Relaxed structures from a DFT study of these cases:
- tetrakis(tert-butoxo)hafnium adsorbed on a full inhibitor layer of trimethoxy(propyl)silane (bound by Si(nPr)(OMe)3 → SiC6H15O3* + ½ H2; 1.9 per nm²) on bare Ru(0001)
- the reaction Hf(OtBu)4 → C16H35HfO4* + H* (by C-H scission; Hf(OtBu)4 = tetrakis(tert-butoxo)hafnium) at a full inhibitor layer of trimethoxy(propyl)silane (bound by Si(nPr)(OMe)3 → SiC6H15O3* + ½ H2; 1.9 per nm²) on bare Ru(0001)
- the reaction [C6H15O3Si]* + Hf(OtBu)4 → OtBu* + [C6H15O3Si]Hf(OtBu)3* (Hf(OtBu)4 = tetrakis(tert-butoxo)hafnium) at a full inhibitor layer of trimethoxy(propyl)silane (bound by Si(nPr)(OMe)3 → SiC6H15O3* + ½ H2; 1.9 per nm²) on bare Ru(0001)
- the reaction Hf(OtBu)4 → Hf(OtBu)3* + OtBu* (Hf(OtBu)4 = tetrakis(tert-butoxo)hafnium) at a full inhibitor layer of trimethoxy(propyl)silane (bound by Si(nPr)(OMe)3 → SiC6H15O3* + ½ H2; 1.9 per nm²) on bare Ru(0001)
- tetrakis(tert-butoxo)hafnium adsorbed on a full inhibitor layer of trimethoxy(propyl)silane (bound by Si(nPr)(OMe)3 → SiC6H15O3* + ½ H2; 1.9 per nm²), less one molecule per cell, on bare Ru(0001)
- the reaction Hf(OtBu)4 → C16H35HfO4* + H* (by C-H scission; Hf(OtBu)4 = tetrakis(tert-butoxo)hafnium) at a full inhibitor layer of trimethoxy(propyl)silane (bound by Si(nPr)(OMe)3 → SiC6H15O3* + ½ H2; 1.9 per nm²), less one molecule per cell, on bare Ru(0001)
- the reaction Hf(OtBu)4 → Hf(OtBu)3* + OtBu* (Hf(OtBu)4 = tetrakis(tert-butoxo)hafnium) at a full inhibitor layer of trimethoxy(propyl)silane (bound by Si(nPr)(OMe)3 → SiC6H15O3* + ½ H2; 1.9 per nm²), less one molecule per cell, on bare Ru(0001)
- the reaction [C6H15O3Si]* + Hf(OtBu)4 → OtBu* + [C6H15O3Si]Hf(OtBu)3* (Hf(OtBu)4 = tetrakis(tert-butoxo)hafnium) at a full inhibitor layer of trimethoxy(propyl)silane (bound by Si(nPr)(OMe)3 → SiC6H15O3* + ½ H2; 1.9 per nm²), less one molecule per cell, on bare Ru(0001)

They can include metastable forms and reference structures, such as a clean host or a free molecule. Learned potentials proposed many of the starting structures, and made any amorphous part.

A slab (C34H81HfO13Ru100Si3), relaxed in r2SCAN+rVV10 with the first 50 atoms held:
232
Lattice="13.485 0 0 -6.7425 11.6784 0 0 0 32.5" pbc="T T F"
Ru 0 1.557 6
Ru 2.697 1.557 6
Ru 5.394 1.557 6
Ru 8.091 1.557 6
Ru 10.788 1.557 6
Ru -1.349 3.893 6
Ru 1.348 3.893 6
Ru 4.045 3.893 6
Ru 6.742 3.893 6
Ru 9.439 3.893 6
Ru -2.697 6.229 6
Ru 0 6.229 6
Ru 2.697 6.229 6
Ru 5.394 6.229 6
Ru 8.091 6.229 6
Ru -4.046 8.564 6
Ru -1.349 8.564 6
Ru 1.348 8.564 6
Ru 4.045 8.564 6
Ru 6.742 8.564 6
Ru -5.394 10.9 6
Ru -2.697 10.9 6
Ru 0 10.9 6
Ru 2.697 10.9 6
Ru 5.394 10.9 6
Ru 1.348 0.779 8.126
Ru 4.045 0.779 8.126
Ru 6.742 0.779 8.126
Ru 9.439 0.779 8.126
Ru 12.136 0.779 8.126
Ru 0 3.114 8.126
Ru 2.697 3.114 8.126
Ru 5.394 3.114 8.126
Ru 8.091 3.114 8.126
Ru 10.788 3.114 8.126
Ru -1.349 5.45 8.126
Ru 1.348 5.45 8.126
Ru 4.045 5.45 8.126
Ru 6.742 5.45 8.126
Ru 9.439 5.45 8.126
Ru -2.697 7.786 8.126
Ru 0 7.786 8.126
Ru 2.697 7.786 8.126
Ru 5.394 7.786 8.126
Ru 8.091 7.786 8.126
Ru -4.046 10.121 8.126
Ru -1.349 10.121 8.126
Ru 1.348 10.121 8.126
Ru 4.045 10.121 8.126
Ru 6.742 10.121 8.126
Ru 2.69 1.557 10.249
Ru 5.401 1.555 10.239
Ru 8.092 1.557 10.247
Ru 4.058 3.899 10.233
Ru 6.744 3.896 10.239
Ru 2.713 6.217 10.227
Ru 5.395 6.224 10.237
Ru 8.084 6.24 10.249
Ru 4.046 8.568 10.246
Ru 6.742 8.569 10.241
Ru -2.691 10.898 10.246
Ru -0.003 1.562 10.267
Ru 10.789 1.557 10.26
Ru -1.355 3.899 10.258
Ru 1.338 3.892 10.262
Ru 9.45 3.888 10.258
Ru -2.686 6.221 10.259
Ru -0.01 6.212 10.261
Ru -4.063 8.57 10.263
Ru -1.36 8.565 10.258
Ru 1.35 8.568 10.282
Ru -5.399 10.893 10.255
Ru 0.009 10.901 10.252
Ru 2.692 10.898 10.265
Ru 5.392 10.904 10.257
Ru 1.338 0.797 12.302
Ru 4.045 0.796 12.262
Ru 6.709 0.814 12.333
Ru 9.457 0.793 12.335
Ru 12.138 0.764 12.282
Ru 2.724 3.079 12.294
Ru 5.38 3.139 12.288
Ru 8.087 3.141 12.278
Ru 10.779 3.121 12.293
Ru 1.382 5.441 12.296
Ru 6.723 5.439 12.279
Ru 9.421 5.41 12.286
Ru -2.721 7.815 12.29
Ru -0.024 7.786 12.292
Ru 2.739 7.77 12.3
Ru 5.415 7.781 12.278
Ru 8.117 7.757 12.346
Ru -1.352 10.112 12.273
Ru 4.062 10.113 12.277
Ru 6.706 10.118 12.342
Ru -4.011 10.171 12.332
Ru -0.035 3.118 12.366
Ru -1.349 5.487 12.423
Ru 4.021 5.463 12.366
Ru 1.349 10.107 12.354
H 1.48 2.285 13.363
C 2.864 6.137 14.06
H 1.792 5.727 14.172
H 2.701 7.27 14.15
H -0.044 7.871 14.186
H 5.274 2.707 14.391
C 8.799 7.6 14.406
C 6.363 0.824 14.475
H -3.579 7.749 14.455
H 5.602 0.04 14.613
O 9.36 0.731 14.579
H 9.101 5.467 14.618
C -1.257 5.975 14.577
O 6.752 9.765 14.637
O -4.07 10.278 14.625
H 3.144 0.604 14.715
O 1.273 10.202 14.665
H 7.668 3.335 14.795
H 7.445 5.972 14.8
H -2.306 6.229 14.769
H -0.048 1.213 14.927
H 11.165 1.604 14.93
O -0.3 3.243 14.864
H 5.502 5.665 14.902
H 3.155 9.349 14.878
H 5.019 10.805 14.922
H 9.789 2.706 15.028
H 3.784 3.748 15.005
C -0.392 7.165 15.009
Si 7.905 0.126 15.094
C 5.898 2.129 15.116
C 8.466 6.262 15.064
Si -5.246 9.19 15.1
C 10.138 1.706 15.277
H 4.999 7.313 15.28
H 0.55 6.824 15.442
C 2.21 9.417 15.425
C -3.746 11.437 15.397
C 3.439 5.824 15.469
H 1.796 8.423 15.54
H -1.901 8.641 15.475
C 5.768 10.295 15.534
C 0.081 2.077 15.587
C 6.986 3.063 15.615
C 4.889 6.263 15.576
H 2.208 4.095 15.713
Si -0.965 4.537 15.675
C 3.27 4.343 15.757
H 5.19 1.922 15.934
H 1.136 2.135 15.868
H 6.556 3.996 15.985
C -1.084 8.114 15.979
H -2.827 11.249 15.96
H 2.186 0 16.09
H 5.3 9.486 16.1
H 6.227 10.999 16.23
O 11.119 4 16.347
H 10.066 1.527 16.351
H 7.581 2.617 16.418
H -0.39 8.863 16.372
H 2.379 9.864 16.407
H -0.536 1.944 16.484
O 2.694 6.545 16.458
H 5.246 6.141 16.606
C 8.627 6.189 16.58
O 8.078 0.218 16.738
O -5.38 9.361 16.737
H 3.662 4.106 16.752
H -1.491 7.549 16.822
O 0.033 4.951 16.919
H 8.428 5.176 16.934
H 9.643 6.456 16.886
H 7.926 6.865 17.076
H -3.385 8.947 17.218
H -0.557 11.16 17.24
C 6.982 0.129 17.626
H 1.441 3.591 17.61
C 10.794 3.754 17.693
C -4.327 9.259 17.678
H 4.548 11.171 17.688
H 6.557 1.121 17.82
H 9.712 3.627 17.77
C 0.588 4.175 17.958
H 11.263 2.831 18.058
H 5.607 4.275 18.241
H -4.176 10.229 18.161
H -2.391 4.582 18.342
Hf 2.756 7.108 18.313
H 6.306 9.413 18.308
H -0.141 3.492 18.407
H -4.594 8.526 18.444
O 3.748 8.765 18.441
H 0.592 11.387 18.569
H 0.936 4.853 18.743
C 4.153 11.104 18.702
H 3.084 11.32 18.654
H -1.545 6.783 18.79
H -0.873 9.227 19.018
H 3.527 3.169 19.086
H 6.328 5.625 19.132
O 0.988 7.369 19.058
C 5.811 4.669 19.239
H 11.382 0.188 19.317
O 3.705 5.793 19.325
C 5.882 9.378 19.311
C 4.394 9.711 19.279
H 6.026 8.371 19.712
H 6.476 3.972 19.755
C -1.168 6.632 19.802
H -0.863 5.59 19.901
H 6.427 10.083 19.945
C 4.509 4.855 20.014
C -0.452 9.016 20.003
C 3.74 3.538 20.092
C 0.012 7.564 20.064
H 0.394 9.686 20.167
H -1.976 6.824 20.512
H 4.319 2.78 20.624
H 2.793 3.685 20.615
H 2.727 9.834 20.648
C 3.796 9.613 20.68
H -1.21 9.22 20.762
H 3.933 8.603 21.076
H 5.325 6.351 21.338
C 4.785 5.405 21.41
H 1.012 6.222 21.425
C 0.639 7.249 21.421
H 4.274 10.317 21.365
H 1.477 7.921 21.619
H 3.845 5.582 21.936
H 5.387 4.706 21.994
H -0.09 7.356 22.227

A slab (C18H45O9Ru100Si3), relaxed in r2SCAN+rVV10 with the first 50 atoms held:
175
Lattice="13.485 0 0 -6.7425 11.6784 0 0 0 27.5" pbc="T T F"
Ru 0 1.557 6
Ru 2.697 1.557 6
Ru 5.394 1.557 6
Ru 8.091 1.557 6
Ru 10.788 1.557 6
Ru -1.349 3.893 6
Ru 1.348 3.893 6
Ru 4.045 3.893 6
Ru 6.742 3.893 6
Ru 9.439 3.893 6
Ru -2.697 6.229 6
Ru 0 6.229 6
Ru 2.697 6.229 6
Ru 5.394 6.229 6
Ru 8.091 6.229 6
Ru -4.046 8.564 6
Ru -1.349 8.564 6
Ru 1.348 8.564 6
Ru 4.045 8.564 6
Ru 6.742 8.564 6
Ru -5.394 10.9 6
Ru -2.697 10.9 6
Ru 0 10.9 6
Ru 2.697 10.9 6
Ru 5.394 10.9 6
Ru 1.348 0.779 8.126
Ru 4.045 0.779 8.126
Ru 6.742 0.779 8.126
Ru 9.439 0.779 8.126
Ru 12.136 0.779 8.126
Ru 0 3.114 8.126
Ru 2.697 3.114 8.126
Ru 5.394 3.114 8.126
Ru 8.091 3.114 8.126
Ru 10.788 3.114 8.126
Ru -1.349 5.45 8.126
Ru 1.348 5.45 8.126
Ru 4.045 5.45 8.126
Ru 6.742 5.45 8.126
Ru 9.439 5.45 8.126
Ru -2.697 7.786 8.126
Ru 0 7.786 8.126
Ru 2.697 7.786 8.126
Ru 5.394 7.786 8.126
Ru 8.091 7.786 8.126
Ru -4.046 10.121 8.126
Ru -1.349 10.121 8.126
Ru 1.348 10.121 8.126
Ru 4.045 10.121 8.126
Ru 6.742 10.121 8.126
Ru -0.002 1.554 10.25
Ru 2.691 1.56 10.243
Ru 5.404 1.554 10.242
Ru 4.045 3.892 10.243
Ru 6.744 3.893 10.244
Ru 5.399 6.229 10.249
Ru 8.086 6.238 10.248
Ru 4.041 8.562 10.244
Ru 6.738 8.567 10.239
Ru -2.689 10.899 10.247
Ru 8.091 1.555 10.253
Ru 10.794 1.556 10.259
Ru -1.35 3.9 10.256
Ru 1.347 3.897 10.262
Ru 9.446 3.888 10.257
Ru -2.688 6.222 10.251
Ru 0.005 6.215 10.267
Ru 2.697 6.232 10.256
Ru -4.067 8.571 10.259
Ru -1.359 8.565 10.254
Ru 1.351 8.563 10.268
Ru -5.393 10.9 10.264
Ru 0.008 10.904 10.252
Ru 2.695 10.902 10.272
Ru 5.396 10.905 10.254
Ru 1.351 0.801 12.279
Ru 4.026 0.805 12.268
Ru 9.468 0.802 12.347
Ru 12.14 0.764 12.276
Ru -0.014 3.088 12.337
Ru 2.721 3.078 12.273
Ru 5.373 3.133 12.297
Ru 8.091 3.136 12.283
Ru 10.774 3.126 12.288
Ru 1.411 5.434 12.344
Ru 6.725 5.44 12.289
Ru 9.428 5.408 12.286
Ru 4.087 5.461 12.293
Ru -2.729 7.81 12.278
Ru -0.002 7.789 12.3
Ru 2.748 7.786 12.291
Ru 5.374 7.762 12.285
Ru 8.107 7.755 12.348
Ru -1.353 10.117 12.271
Ru 1.369 10.097 12.344
Ru 4.064 10.109 12.278
Ru 6.722 10.115 12.343
Ru -4.01 10.169 12.34
Ru 6.714 0.804 12.356
Ru -1.347 5.496 12.39
H -0.666 8.093 14.043
C 8.731 7.567 14.42
H -3.641 7.662 14.444
C 6.41 0.768 14.518
H 5.25 2.617 14.506
H 8.868 5.413 14.523
C -1.168 5.942 14.537
O 9.375 0.776 14.62
O -0.2 3.117 14.625
O 1.5 5.239 14.633
O 6.813 9.909 14.625
O 1.321 10.138 14.641
O -4.046 10.224 14.649
H -1.09 11.656 14.634
H 3.249 0.524 14.752
H 0.142 1.107 14.831
H 7.702 3.25 14.804
H 2.411 8.403 14.801
H -2.175 5.813 14.944
C -0.581 7.321 14.889
H 4.904 10.55 14.913
H 3.091 3.936 14.968
H 3.471 5.668 14.987
H 7.3 6.035 14.955
Si 7.963 0.063 15.12
H 11.286 1.306 15.112
H 10.122 2.644 15.103
Si 0.001 4.688 15.131
C 8.372 6.237 15.082
H 0.482 7.256 15.115
Si -5.257 9.179 15.117
C 5.931 2.06 15.19
H 5.141 8.812 15.191
C 2.731 4.919 15.289
C 5.579 9.804 15.342
C 10.269 1.594 15.381
C 0.392 2.031 15.363
H 1.479 2.139 15.379
C 2.143 9.262 15.426
C -3.693 11.366 15.433
C 7.028 3.009 15.641
H -2.267 8.457 15.63
H 3.054 9.767 15.748
H 6.608 3.956 15.987
C -1.302 8.094 15.99
H -2.793 11.137 16.011
H 5.291 1.822 16.055
H -4.506 11.638 16.11
H 1.585 8.934 16.307
H -0.72 8.968 16.298
H 10.089 1.445 16.447
H -0.004 2.02 16.379
H 7.63 2.582 16.45
H 2.59 4.935 16.373
H 5.751 9.997 16.402
C 8.765 6.088 16.551
H 9.815 6.35 16.705
O 8.04 9.328 16.748
O 8.177 0.051 16.759
O 0.131 4.452 16.759
H 8.626 5.057 16.886
H -1.479 7.464 16.866
H 8.157 6.734 17.187
H -0.596 11.528 17.201
H 0.772 6.362 17.324
H -3.534 8.765 17.384
C 0.266 5.475 17.723
C 0.39 11.473 17.676
C -4.461 9.206 17.756
H -0.716 5.779 18.098
H 0.508 10.478 18.115
H -4.236 10.193 18.169
H 7.17 0.534 18.479
H 0.852 5.089 18.559
H -4.846 8.573 18.558

A slab (C28H66HfO10Ru100Si2), relaxed in r2SCAN+rVV10 with the first 50 atoms held:
207
Lattice="13.485 0 0 -6.7425 11.6784 0 0 0 30" pbc="T T F"
Ru 0 1.557 6
Ru 2.697 1.557 6
Ru 5.394 1.557 6
Ru 8.091 1.557 6
Ru 10.788 1.557 6
Ru -1.349 3.893 6
Ru 1.348 3.893 6
Ru 4.045 3.893 6
Ru 6.742 3.893 6
Ru 9.439 3.893 6
Ru -2.697 6.229 6
Ru 0 6.229 6
Ru 2.697 6.229 6
Ru 5.394 6.229 6
Ru 8.091 6.229 6
Ru -4.046 8.564 6
Ru -1.349 8.564 6
Ru 1.348 8.564 6
Ru 4.045 8.564 6
Ru 6.742 8.564 6
Ru -5.394 10.9 6
Ru -2.697 10.9 6
Ru 0 10.9 6
Ru 2.697 10.9 6
Ru 5.394 10.9 6
Ru 1.348 0.779 8.126
Ru 4.045 0.779 8.126
Ru 6.742 0.779 8.126
Ru 9.439 0.779 8.126
Ru 12.136 0.779 8.126
Ru 0 3.114 8.126
Ru 2.697 3.114 8.126
Ru 5.394 3.114 8.126
Ru 8.091 3.114 8.126
Ru 10.788 3.114 8.126
Ru -1.349 5.45 8.126
Ru 1.348 5.45 8.126
Ru 4.045 5.45 8.126
Ru 6.742 5.45 8.126
Ru 9.439 5.45 8.126
Ru -2.697 7.786 8.126
Ru 0 7.786 8.126
Ru 2.697 7.786 8.126
Ru 5.394 7.786 8.126
Ru 8.091 7.786 8.126
Ru -4.046 10.121 8.126
Ru -1.349 10.121 8.126
Ru 1.348 10.121 8.126
Ru 4.045 10.121 8.126
Ru 6.742 10.121 8.126
Ru 5.4 1.554 10.248
Ru 6.741 3.896 10.247
Ru -2.695 6.226 10.245
Ru -1.35 8.57 10.247
Ru 4.043 8.565 10.248
Ru 6.745 8.563 10.245
Ru -2.697 10.899 10.245
Ru 5.392 10.901 10.248
Ru -0.001 1.554 10.255
Ru 2.693 1.56 10.253
Ru 8.088 1.553 10.261
Ru 10.789 1.558 10.252
Ru -1.347 3.894 10.25
Ru 1.348 3.894 10.266
Ru 4.043 3.893 10.258
Ru 9.443 3.897 10.25
Ru -0.003 6.226 10.256
Ru 2.698 6.231 10.26
Ru 5.395 6.226 10.25
Ru 8.087 6.23 10.254
Ru -4.052 8.567 10.263
Ru 1.348 8.563 10.261
Ru -5.393 10.899 10.253
Ru 0.003 10.907 10.253
Ru 2.693 10.901 10.267
Ru 12.147 0.75 12.281
Ru 1.358 0.752 12.301
Ru 4.008 0.781 12.294
Ru 9.471 0.793 12.344
Ru -0.006 3.089 12.334
Ru 2.721 3.089 12.287
Ru 5.368 3.132 12.311
Ru 10.768 3.124 12.275
Ru 8.106 3.152 12.294
Ru -1.382 5.473 12.348
Ru 1.378 5.461 12.344
Ru 4.075 5.463 12.299
Ru 6.74 5.458 12.305
Ru 9.413 5.454 12.291
Ru -2.72 7.81 12.305
Ru -0.003 7.802 12.278
Ru 2.731 7.787 12.285
Ru 5.391 7.784 12.301
Ru 8.079 7.784 12.306
Ru -4.042 10.133 12.308
Ru -1.38 10.118 12.282
Ru 1.347 10.092 12.342
Ru 4.082 10.101 12.287
Ru 6.737 10.125 12.306
Ru 6.713 0.807 12.354
H -2.463 7.632 14.444
C 6.497 0.872 14.52
H 5.503 2.823 14.491
C -1.527 5.67 14.509
O 9.413 0.736 14.579
O -0.147 3.154 14.577
H 8.095 3.193 14.575
O 1.327 5.451 14.622
H -0.7 7.681 14.608
O 1.27 10.125 14.602
H 5.647 0.195 14.695
H 0.299 1.164 14.79
H -2.451 5.149 14.803
H 3.25 6.082 14.936
C -1.597 7.129 14.949
H 7.843 7.678 14.869
H 1.791 8.17 14.92
H 6.129 9.632 14.889
Si 7.999 0.044 15.106
H 11.406 0.624 15.071
C 6.204 2.242 15.142
H 10.688 2.254 15.124
Si -0.095 4.741 15.115
H 3.125 9.326 15.142
H 2.995 4.35 15.223
H 5.344 7.203 15.211
C 0.457 2.096 15.342
C 2.058 9.153 15.316
C 10.519 1.198 15.359
C 7.415 3.11 15.444
C 2.562 5.346 15.357
H 1.53 2.261 15.454
H 7.124 4.13 15.702
C 7.936 7.81 15.956
C 6.276 9.687 15.975
H 5.626 2.118 16.072
H -4.741 8.522 16.144
H 2.273 0.041 16.193
H 7.08 10.401 16.177
H -0.023 2.034 16.321
H 8.01 2.694 16.265
C 5.5 7.328 16.29
H 10.304 1.064 16.42
H 2.375 5.546 16.412
H 8.201 6.842 16.391
C -1.781 7.382 16.445
H 1.835 9.208 16.383
H 5.349 10.057 16.423
H 3.881 0.715 16.475
C 6.628 8.318 16.547
H -1.93 8.447 16.643
H -3.141 10.65 16.642
O 8.225 0.01 16.737
O 0.131 4.632 16.741
H 5.741 6.353 16.721
H 4.571 7.688 16.743
H -2.654 6.845 16.823
C -3.575 11.638 16.815
H -0.904 7.049 17.007
H -1.821 3.977 17.142
H -0.562 11.555 17.142
C -0.876 4.21 17.647
C 0.41 11.399 17.62
H 1.278 1.615 17.992
O 6.795 8.446 17.956
H 0.464 10.36 17.962
H 12.107 0.417 18.156
H 2.889 2.318 18.213
H -0.534 3.32 18.181
C 2.824 0.144 18.291
H 4.026 9.963 18.349
H -1.066 5.002 18.375
H 7.223 0.376 18.489
C 2.215 1.522 18.54
O -4.875 10.847 18.648
H 9.233 6.902 18.881
H 4.799 0.721 18.977
H 10.827 1.344 18.964
H -2.237 10.648 18.977
C 11.722 0.739 19.129
H 2.709 10.825 19.157
C -2.687 11.625 19.17
H -3.017 8.094 19.332
C 3.65 10.296 19.319
Hf 7.393 9.57 19.397
H 12.481 1.358 19.613
H 2.006 1.656 19.603
C -3.542 7.192 19.66
H -2.807 6.391 19.773
H 3.46 9.415 19.935
C 4.674 11.2 20.001
O 5.873 10.471 20.187
H -2.971 11.672 20.223
H 7.729 5.919 20.644
O 8.265 8.501 20.758
C -4.281 7.461 20.97
H 9.989 0.534 21.288
C 8.44 6.218 21.417
C 4.172 11.639 21.373
H 9.12 5.385 21.607
H -2.782 8.817 21.724
H 11.665 0.58 21.866
H 3.985 10.764 21.998
C -3.308 7.918 22.051
H 7.885 6.432 22.332
H -2.57 7.144 22.27
H -3.852 8.152 22.967

A slab (C28H66HfO10Ru100Si2), relaxed in r2SCAN+rVV10 with the first 50 atoms held:
207
Lattice="13.485 0 0 -6.7425 11.6784 0 0 0 30" pbc="T T F"
Ru 0 1.557 6
Ru 2.697 1.557 6
Ru 5.394 1.557 6
Ru 8.091 1.557 6
Ru 10.788 1.557 6
Ru -1.349 3.893 6
Ru 1.348 3.893 6
Ru 4.045 3.893 6
Ru 6.742 3.893 6
Ru 9.439 3.893 6
Ru -2.697 6.229 6
Ru 0 6.229 6
Ru 2.697 6.229 6
Ru 5.394 6.229 6
Ru 8.091 6.229 6
Ru -4.046 8.564 6
Ru -1.349 8.564 6
Ru 1.348 8.564 6
Ru 4.045 8.564 6
Ru 6.742 8.564 6
Ru -5.394 10.9 6
Ru -2.697 10.9 6
Ru 0 10.9 6
Ru 2.697 10.9 6
Ru 5.394 10.9 6
Ru 1.348 0.779 8.126
Ru 4.045 0.779 8.126
Ru 6.742 0.779 8.126
Ru 9.439 0.779 8.126
Ru 12.136 0.779 8.126
Ru 0 3.114 8.126
Ru 2.697 3.114 8.126
Ru 5.394 3.114 8.126
Ru 8.091 3.114 8.126
Ru 10.788 3.114 8.126
Ru -1.349 5.45 8.126
Ru 1.348 5.45 8.126
Ru 4.045 5.45 8.126
Ru 6.742 5.45 8.126
Ru 9.439 5.45 8.126
Ru -2.697 7.786 8.126
Ru 0 7.786 8.126
Ru 2.697 7.786 8.126
Ru 5.394 7.786 8.126
Ru 8.091 7.786 8.126
Ru -4.046 10.121 8.126
Ru -1.349 10.121 8.126
Ru 1.348 10.121 8.126
Ru 4.045 10.121 8.126
Ru 6.742 10.121 8.126
Ru 5.397 1.546 10.238
Ru 2.694 1.557 10.247
Ru 8.088 1.553 10.25
Ru 10.793 1.561 10.247
Ru 6.739 3.906 10.238
Ru 9.452 3.898 10.245
Ru -0.008 6.229 10.248
Ru 2.698 6.219 10.247
Ru 5.393 6.232 10.225
Ru -1.351 8.565 10.249
Ru -2.695 10.899 10.243
Ru 5.388 10.894 10.248
Ru -0.001 1.55 10.252
Ru -1.348 3.9 10.257
Ru 1.343 3.89 10.253
Ru 4.034 3.883 10.25
Ru -2.687 6.227 10.25
Ru 8.087 6.233 10.262
Ru -4.055 8.566 10.264
Ru 1.336 8.576 10.28
Ru 4.051 8.576 10.269
Ru 6.735 8.567 10.268
Ru -5.401 10.89 10.261
Ru 0.007 10.904 10.258
Ru 2.692 10.897 10.273
Ru 1.362 0.746 12.305
Ru 12.149 0.734 12.276
Ru 4.011 0.78 12.28
Ru 6.705 0.824 12.334
Ru 9.468 0.805 12.317
Ru 0.001 3.091 12.322
Ru 2.708 3.111 12.281
Ru 5.375 3.101 12.287
Ru 10.78 3.132 12.273
Ru 8.11 3.157 12.267
Ru 1.371 5.432 12.277
Ru 4.056 5.46 12.284
Ru 6.768 5.472 12.282
Ru 9.44 5.467 12.291
Ru -2.729 7.814 12.297
Ru -0.028 7.804 12.292
Ru 2.682 7.795 12.275
Ru 8.109 7.798 12.326
Ru -4.035 10.115 12.326
Ru -1.378 10.105 12.285
Ru 4.083 10.128 12.311
Ru -1.325 5.454 12.39
Ru 5.376 7.757 12.377
Ru 1.336 10.124 12.37
Ru 6.746 10.109 12.381
O 4.763 6.334 14.006
H 5.436 3.081 14.26
H 8.173 3.293 14.378
H 2.066 5.83 14.397
H 2.414 7.634 14.358
O 9.406 0.991 14.498
C 6.466 1.118 14.469
O -0.069 2.936 14.531
H 1.459 1.554 14.603
C -1.266 5.524 14.584
H 5.634 0.454 14.728
H 10.427 2.765 14.718
H -0.042 7.292 14.65
H -1.753 7.62 14.694
H -2.328 5.299 14.757
O 1.402 10.456 14.75
C 6.174 2.534 14.93
C 2.528 6.681 14.924
H -0.17 0.922 14.992
H 8.6 6.024 15.012
Si 7.993 0.393 15.106
H 11.337 1.272 15.107
C 0.511 1.765 15.113
H 7.124 4.472 15.145
C -0.987 6.936 15.095
H -2.411 10.545 15.065
C 10.374 1.772 15.189
C 7.385 3.416 15.151
C 3.991 6.421 15.21
H -0.316 9.403 15.19
Hf 7.352 9.784 15.222
H 3.602 1.298 15.319
H 3.584 4.308 15.393
Si -0.474 4.189 15.544
H -3.474 6.934 15.511
H 4.248 8.532 15.501
C 0.674 9.578 15.608
H 1.215 8.642 15.677
H 5.582 2.527 15.852
C 4.108 5.092 15.949
C 9.208 6.297 15.879
H 1.971 6.804 15.855
O -4.849 11.045 15.901
C 4.516 7.599 16.002
H 7.885 3.186 16.099
H 5.149 4.8 16.058
H 5.598 7.561 16.083
C -2.59 10.382 16.134
H 0.702 1.918 16.174
H 10.087 1.876 16.234
O 7.855 8.198 16.188
H -2.918 9.348 16.248
H 9.631 5.392 16.319
O 5.837 10.398 16.257
C 3.467 1.1 16.387
O 0.88 4.581 16.392
O -1.467 3.425 16.616
H 6.611 5.864 16.595
C -0.926 7.111 16.618
H 0.596 10.004 16.612
C -3.669 11.328 16.63
O 8.195 0.587 16.726
H -1.66 10.52 16.689
H 2.704 1.775 16.772
H 3.484 11.176 16.765
H 4.399 1.323 16.91
H 3.666 5.176 16.942
C 8.374 7.07 16.88
H -0.965 8.161 16.913
H -0.019 6.673 17.038
H 4.092 7.604 17.008
H -1.784 6.622 17.08
H 12.127 1.152 17.307
H 6.237 0.558 17.436
C 7.244 6.197 17.41
H 3.527 9.583 17.512
C 3.879 10.61 17.601
C 5.398 10.682 17.584
C 7.244 0.874 17.723
H 2.233 3.856 17.75
H 10.368 3.961 17.722
C 1.184 4.152 17.706
H 0.19 0.492 17.841
C -2.033 3.851 17.833
H -3.444 8.16 17.761
H 7.219 1.949 17.936
H 7.662 5.316 17.903
C 12.594 0.412 17.955
H 0.572 3.299 18.015
H 6.629 6.736 18.132
C -4.266 7.518 18.07
C -3.904 11.128 18.127
H -1.623 4.803 18.181
H 5.716 8.664 18.284
H -4.269 10.124 18.328
H 1.024 4.972 18.416
H 2.112 0.169 18.507
H 3.477 11.036 18.524
H 7.526 0.346 18.638
H 11.641 3.093 18.598
H 9.642 6.642 18.569
C 5.993 9.678 18.565
H 7.08 9.751 18.575
H -2.969 11.271 18.675
H 8.602 8.052 18.795
H 12.334 0.634 18.994
H 5.623 9.874 19.575
